Relaxed surfaces of Mn5FeIr3 (Cmcm)

Miller indices refer to the conventional cell with roughly a = 11.2 Å, b = 11.6 Å, c = 3.8 Å. A slab's termination, or an adsorbate's site, needn't be the most stable one. Unless it was free, the lattice is the bulk crystal's, which may come from another functional.

A (331) slab (10 Fe, 30 Ir and 50 Mn atoms), relaxed in r2SCAN:
90
Lattice="8.0415 0 0 0.1509 13.9391 0 0 0 23.1664" pbc="T T F"
Mn 7.581 1.943 7.078
Mn 4.786 1.965 7.128
Mn 3.545 4.301 7.095
Mn 4.963 6.605 7.083
Mn 0.92 8.911 7.101
Mn 2.333 11.26 7.111
Mn 7.573 11.28 7.148
Mn 0.794 4.275 7.173
Mn 6.199 8.919 7.194
Mn 3.587 13.571 7.187
Ir 2.169 1.968 7.281
Ir 6.2 4.224 7.325
Fe 2.178 6.644 7.279
Ir 7.626 6.623 7.297
Ir 3.544 8.887 7.311
Ir 4.964 11.278 7.308
Ir 0.906 13.548 7.295
Fe 6.314 13.533 7.295
Ir 4.833 0.414 9.349
Ir 2.173 5.063 9.331
Mn 2.16 0.399 9.378
Mn 7.454 0.36 9.418
Ir 0.705 2.699 9.398
Mn 3.432 2.701 9.416
Fe 6.171 2.697 9.361
Mn 4.812 4.993 9.407
Mn 7.559 5.052 9.384
Mn 0.807 7.347 9.431
Mn 3.568 7.356 9.37
Fe 2.206 9.647 9.38
Mn 4.937 9.699 9.38
Ir 7.641 9.699 9.351
Mn 0.93 11.996 9.367
Ir 3.518 11.985 9.445
Mn 6.222 11.979 9.448
Ir 6.178 7.322 9.457
Ir 2.154 8.16 11.544
Ir 3.393 1.144 11.604
Mn 6.066 1.14 11.611
Mn 0.773 1.176 11.57
Mn 2.126 3.498 11.555
Ir 4.799 3.493 11.562
Mn 7.419 3.462 11.596
Ir 0.737 5.801 11.586
Mn 3.429 5.768 11.608
Fe 6.153 5.814 11.577
Mn 4.804 8.107 11.607
Mn 7.536 8.155 11.559
Mn 0.808 10.422 11.607
Ir 6.189 10.417 11.623
Mn 3.539 10.47 11.56
Fe 2.19 12.763 11.59
Mn 4.915 12.809 11.559
Ir 7.607 12.775 11.581
Mn 0.738 4.277 13.748
Mn 2.121 6.597 13.719
Ir 4.826 6.592 13.722
Mn 7.536 11.23 13.735
Ir 2.166 11.255 13.709
Fe 2.021 1.94 13.805
Mn 4.76 1.936 13.75
Ir 7.487 1.939 13.768
Ir 3.359 4.223 13.817
Mn 6.032 4.238 13.788
Mn 7.414 6.581 13.8
Ir 0.703 8.877 13.816
Mn 3.406 8.877 13.786
Fe 6.137 8.929 13.786
Mn 4.776 11.22 13.796
Mn 0.785 13.525 13.782
Ir 6.17 13.513 13.835
Mn 3.531 13.583 13.76
Ir 1.992 0.414 15.841
Ir 6.024 2.669 15.886
Fe 2.029 5.043 15.871
Ir 7.437 5.028 15.871
Ir 3.379 7.299 15.858
Ir 4.799 9.69 15.856
Fe 6.165 11.932 15.887
Ir 0.717 11.954 15.87
Mn 7.398 0.363 15.993
Mn 3.406 2.672 16.039
Mn 4.756 5.006 15.979
Mn 0.771 7.296 16.019
Mn 2.144 9.658 15.972
Mn 4.647 0.336 16.071
Mn 0.612 2.695 16.088
Mn 6.01 7.317 16.056
Mn 7.423 9.666 16.065
Mn 3.379 11.971 16.084

A (010) slab (4 Fe, 12 Ir and 20 Mn atoms), relaxed in r2SCAN:
36
Lattice="3.7956 0 0 0 11.2651 0 0 0 23.9939" pbc="T T F"
Mn 0.949 0 6.979
Mn 0.949 3.743 6.991
Mn 0.949 7.522 6.991
Ir 2.847 1.819 7.356
Ir 2.847 5.633 7.363
Ir 2.847 9.446 7.356
Fe 2.847 0 9.09
Mn 2.847 3.746 9.058
Fe 0.949 5.633 9.12
Mn 2.847 7.519 9.058
Mn 0.949 1.863 9.165
Mn 0.949 9.402 9.165
Ir 0.949 0 10.998
Ir 0.949 3.785 10.986
Ir 0.949 7.48 10.986
Mn 2.847 1.881 11.098
Mn 2.847 5.633 11.084
Mn 2.847 9.385 11.098
Mn 0.949 1.881 12.896
Mn 0.949 5.633 12.911
Mn 0.949 9.384 12.896
Ir 2.847 0 12.995
Ir 2.847 3.786 13.008
Ir 2.847 7.48 13.008
Mn 2.847 1.863 14.829
Mn 2.847 9.403 14.829
Fe 0.949 0 14.903
Mn 0.949 3.746 14.936
Fe 2.847 5.633 14.874
Mn 0.949 7.519 14.936
Ir 0.949 1.817 16.638
Ir 0.949 5.633 16.632
Ir 0.949 9.448 16.638
Mn 2.847 0 17.016
Mn 2.847 3.742 17.003
Mn 2.847 7.523 17.003

A (110) slab (4 Fe, 12 Ir and 20 Mn atoms), relaxed in r2SCAN:
36
Lattice="3.7956 0 0 0 8.0415 0 0 0 29.1068" pbc="T T F"
Mn 2.847 7.084 7.067
Mn 2.847 1.822 7.201
Ir 2.847 4.509 7.416
Ir 0.949 0.388 8.412
Mn 0.949 3.081 8.509
Fe 0.949 5.803 8.493
Ir 2.847 1.841 9.914
Mn 2.847 4.475 9.893
Mn 2.847 7.217 9.872
Mn 0.949 0.479 11.127
Ir 0.949 5.867 11.171
Mn 0.949 3.221 11.259
Fe 2.847 1.874 12.525
Mn 2.847 4.611 12.591
Ir 2.847 7.311 12.553
Mn 0.949 5.908 13.849
Mn 0.949 0.613 13.897
Ir 0.949 3.226 13.859
Ir 2.847 4.664 15.248
Mn 2.847 7.277 15.21
Mn 2.847 1.982 15.257
Mn 0.949 3.28 16.516
Ir 0.949 0.579 16.554
Fe 0.949 6.016 16.582
Mn 2.847 4.67 17.848
Ir 2.847 2.023 17.936
Mn 2.847 7.411 17.98
Mn 0.949 0.674 19.235
Mn 0.949 3.416 19.214
Ir 0.949 6.05 19.193
Fe 2.847 2.088 20.614
Mn 2.847 4.81 20.598
Ir 2.847 7.503 20.695
Ir 0.949 3.382 21.691
Mn 0.949 6.069 21.906
Mn 0.949 0.807 22.04

A (221) slab (8 Fe, 24 Ir and 40 Mn atoms), relaxed in r2SCAN:
72
Lattice="8.0415 0 0 0.1509 11.0574 0 0 0 24.9404" pbc="T T F"
Mn 3.585 11.041 7.132
Mn 0.664 10.818 7.212
Ir 6.122 10.996 7.411
Mn 4.791 2.225 7.561
Fe 1.996 2.168 7.71
Ir 7.487 2.142 7.758
Mn 0.772 4.42 8.012
Mn 6.06 4.409 8.105
Ir 3.386 4.376 8.202
Mn 2.166 6.723 8.492
Mn 7.407 6.715 8.507
Ir 4.804 6.685 8.648
Fe 6.169 8.959 8.835
Ir 0.718 8.919 9.042
Mn 3.466 8.921 9.04
Ir 1.994 0.172 9.358
Mn 4.646 0.153 9.545
Mn 7.381 0.21 9.519
Mn 3.396 2.46 9.913
Mn 0.652 2.43 9.997
Ir 6.018 2.426 10.031
Fe 2.054 4.692 10.393
Mn 4.776 4.763 10.386
Ir 7.485 4.757 10.362
Mn 0.772 6.999 10.832
Ir 3.365 6.981 10.91
Mn 6.059 7.006 10.867
Mn 7.428 9.242 11.318
Mn 2.139 9.302 11.284
Ir 4.815 9.298 11.323
Ir 0.593 0.482 11.788
Mn 3.261 0.473 11.785
Fe 6.005 0.5 11.796
Ir 2.001 2.805 12.222
Mn 7.387 2.8 12.233
Mn 4.648 2.753 12.257
Mn 0.654 5.017 12.707
Ir 6.041 5.012 12.719
Mn 3.393 5.064 12.684
Fe 2.036 7.317 13.145
Mn 4.78 7.344 13.156
Ir 7.449 7.335 13.152
Mn 0.765 9.632 13.623
Ir 3.378 9.576 13.617
Mn 6.054 9.573 13.656
Ir 4.676 0.836 14.03
Mn 1.982 0.81 14.074
Mn 7.269 0.819 14.108
Fe 5.988 3.125 14.548
Ir 0.556 3.06 14.579
Mn 3.266 3.054 14.555
Ir 2.024 5.391 14.91
Mn 7.39 5.387 14.943
Mn 4.646 5.357 15.028
Mn 0.661 7.607 15.421
Mn 3.396 7.664 15.395
Ir 6.047 7.645 15.583
Mn 4.726 9.953 15.9
Ir 7.474 9.955 15.898
Fe 2.023 9.915 16.105
Ir 3.237 1.132 16.293
Mn 0.634 1.103 16.433
Mn 5.875 1.094 16.449
Ir 4.655 3.441 16.739
Mn 1.981 3.409 16.836
Mn 7.269 3.398 16.929
Fe 6.046 5.649 17.23
Ir 0.555 5.675 17.183
Mn 3.25 5.592 17.38
Ir 2.071 7.879 17.53
Mn 7.528 8.057 17.728
Mn 4.608 7.833 17.808
